Relaxed structures from a DFT study of the aqueous equilibrium [Au(NH3)3(H2O)]³⁺ ⇌ [Au(NH3)3(OH)]²⁺ + H⁺

They can include metastable forms and fragments. Learned potentials proposed many of the starting structures.

A dissolved species (1 Au, 11 H, 3 N and 1 O atoms, charge +3, singlet), relaxed in B3LYP-D4 in a continuum of water:
16
pbc="F F F"
Au 0.08 0.105 0.034
N -1.525 -1.07 -0.334
H -1.786 -0.986 -1.327
H -2.333 -0.793 0.241
H -1.32 -2.058 -0.131
N 1.332 -1.44 -0.47
H 2.31 -1.123 -0.442
H 1.228 -2.222 0.191
H 1.13 -1.784 -1.418
N -1.154 1.661 0.539
H -0.593 2.512 0.675
H -1.85 1.845 -0.197
H -1.655 1.46 1.416
O 1.661 1.358 0.422
H 2.23 1.041 1.153
H 2.244 1.494 -0.352

A dissolved species (1 Au, 11 H, 3 N and 1 O atoms, charge +3, singlet), relaxed in B3LYP-D4 in a continuum of water:
16
pbc="F F F"
Au 0.045 -0.025 -0.131
N 1.524 1.287 -0.664
H 1.187 2.259 -0.626
H 2.338 1.201 -0.041
H 1.829 1.088 -1.626
N -1.44 -1.341 0.388
H -1.161 -1.91 1.198
H -2.308 -0.84 0.624
H -1.64 -1.976 -0.396
N -0.117 0.829 1.693
H 0.01 0.115 2.424
H 0.581 1.569 1.845
H -1.054 1.244 1.797
O 0.255 -0.869 -1.994
H 0.511 -1.813 -1.959
H -0.561 -0.818 -2.533

A dissolved species (1 Au, 11 H, 3 N and 1 O atoms, charge +3, singlet), relaxed in B3LYP-D4 in a continuum of water:
16
pbc="F F F"
Au -0.087 -0.1 -0.041
N 0.871 1.676 0.042
H 1.889 1.53 -0.019
H 0.659 2.139 0.939
H 0.594 2.31 -0.719
N -1.273 0.56 -1.575
H -0.707 0.834 -2.39
H -1.838 1.37 -1.283
H -1.911 -0.194 -1.862
N 1.089 -0.775 1.5
H 0.795 -1.719 1.783
H 1.018 -0.157 2.319
H 2.076 -0.821 1.211
O -1.096 -1.886 -0.168
H -1.563 -2.125 0.659
H -0.515 -2.641 -0.394

A dissolved species (1 Au, 11 H, 3 N and 1 O atoms, charge +3, singlet), relaxed in B3LYP-D4 in a continuum of water:
16
pbc="F F F"
Au 0.063 0.117 0.022
N 1.46 -1.336 0.4
H 2.321 -0.91 0.768
H 1.697 -1.848 -0.46
H 1.11 -2.008 1.095
N -1.282 -1.299 -0.498
H -1.863 -1.534 0.32
H -1.897 -0.964 -1.253
H -0.82 -2.158 -0.828
N -1.325 1.583 -0.335
H -1.509 1.671 -1.344
H -0.965 2.484 0.009
H -2.214 1.386 0.143
O 1.371 1.616 0.534
H 2.169 1.64 -0.033
H 1.684 1.559 1.46

A dissolved species with 12 outer waters (1 Au, 35 H, 3 N and 13 O atoms, charge +3, singlet), relaxed in B3LYP-D4 in a continuum of water:
52
pbc="F F F"
Au 0.414 1.624 0.544
N 2.113 2.735 0.274
H 2.079 3.609 0.824
H 2.916 2.159 0.613
H 2.236 2.953 -0.72
N -1.242 0.45 0.836
H -0.892 -0.492 1.084
H -1.82 0.811 1.613
H -1.834 0.373 -0.013
N 0.434 2.072 2.522
H 1.004 1.328 2.969
H 0.865 3.002 2.678
H -0.524 2.062 2.916
O 0.521 1.132 -1.423
H 0.579 0.104 -1.509
H -0.294 1.459 -1.955
O -1.797 -2.386 -1.923
H -1.992 -2.898 -2.744
H -1.979 -2.985 -1.159
O 1.714 4.665 2.414
H 2.449 4.923 2.992
H 1.147 5.451 2.36
O -1.563 1.918 -2.688
H -1.5 1.789 -3.647
H -2.2 1.23 -2.36
O 0.666 -1.408 -1.476
H -0.211 -1.805 -1.726
H 1.347 -1.803 -2.075
O -2.297 -3.893 0.326
H -1.601 -4.538 0.533
H -2.301 -3.288 1.085
O -2.954 -0.006 -1.463
H -3.917 -0.072 -1.376
H -2.626 -0.917 -1.69
O 3.997 1.022 1.518
H 3.345 0.478 2.024
H 4.48 0.392 0.963
O 2.525 -2.517 -3.141
H 2.92 -1.88 -3.757
H 3.282 -2.91 -2.678
O 0.532 -1.846 1.234
H 0.702 -1.784 0.262
H 0.397 -2.788 1.417
O 2.027 -0.293 2.928
H 2.294 -0.804 3.707
H 1.528 -0.921 2.349
O -2.309 -3.807 -4.223
H -1.592 -3.729 -4.873
H -3.1 -3.503 -4.697
O -2.358 1.755 3.202
H -2.639 1.272 3.995
H -2.968 2.507 3.133

A dissolved species (1 Au, 10 H, 3 N and 1 O atoms, charge +2, singlet), relaxed in B3LYP-D4 in a continuum of water:
15
pbc="F F F"
Au 0.207 0.209 0.113
N -1.035 -1.08 -0.929
H -1.88 -0.616 -1.281
H -1.338 -1.859 -0.332
H -0.538 -1.478 -1.736
N -0.863 1.845 -0.498
H -0.436 2.686 -0.091
H -1.842 1.794 -0.191
H -0.851 1.937 -1.521
N 1.332 -1.372 0.772
H 1.674 -1.943 -0.011
H 2.144 -1.015 1.29
H 0.791 -1.981 1.399
O 1.442 1.444 1.037
H 1.193 1.429 1.978

A dissolved species (1 Au, 10 H, 3 N and 1 O atoms, charge +2, singlet), relaxed in B3LYP-D4 in a continuum of water:
15
pbc="F F F"
Au -0.177 0.215 -0.142
N -0.119 -0.876 -1.876
H -0.785 -0.469 -2.543
H 0.816 -0.859 -2.302
H -0.38 -1.857 -1.715
N 1.272 -1.004 0.698
H 2.116 -1.013 0.112
H 1.551 -0.7 1.638
H 0.931 -1.971 0.773
N -0.315 1.355 1.555
H 0.597 1.743 1.827
H -0.96 2.134 1.377
H -0.679 0.806 2.344
O -1.494 1.415 -0.997
H -2.373 1.081 -0.748

A dissolved species with 12 outer waters (1 Au, 34 H, 3 N and 13 O atoms, charge +2, singlet), relaxed in B3LYP-D4 in a continuum of water:
51
pbc="F F F"
Au 0.397 -0.286 0.242
N -0.909 -1.854 -0.012
H -1.256 -1.891 -0.99
H -1.696 -1.72 0.648
H -0.465 -2.755 0.192
N -0.8 0.913 -0.918
H -0.407 1.859 -0.963
H -1.733 0.994 -0.501
H -0.923 0.576 -1.883
N 1.56 -1.469 1.431
H 1.867 -2.287 0.867
H 2.378 -0.948 1.786
H 0.976 -1.795 2.227
O 1.597 1.286 0.433
H 2.314 1.085 1.077
O 6.122 0.674 1.231
H 6.47 -0.174 0.914
H 6.176 1.262 0.461
O -2.295 3.496 0.481
H -2.656 3.193 -0.378
H -1.329 3.635 0.335
O 1.9 -3.607 -0.449
H 2.725 -4.087 -0.614
H 1.703 -3.13 -1.292
O 1.252 -2.149 -2.691
H 0.277 -2.096 -2.823
H 1.605 -2.496 -3.524
O -3.444 2.493 -1.972
H -3.764 3.255 -2.483
H -4.254 2.058 -1.658
O -2.578 -1.07 2.175
H -3.471 -1.219 2.518
H -2.42 -0.09 2.228
O 0.463 3.734 0.39
H 0.929 2.859 0.452
H 0.901 4.206 -0.334
O -0.37 -2.187 3.448
H -1.202 -1.841 3.045
H -0.522 -3.138 3.556
O -2.143 0.628 -3.608
H -1.653 1.098 -4.299
H -2.641 1.318 -3.111
O 3.566 0.482 2.208
H 4.492 0.552 1.869
H 3.575 0.875 3.093
O -1.917 1.546 2.372
H -2.11 2.209 1.66
H -0.951 1.547 2.453
O -1.5 -1.915 -2.831
H -2.034 -2.588 -3.278
H -1.8 -1.043 -3.182
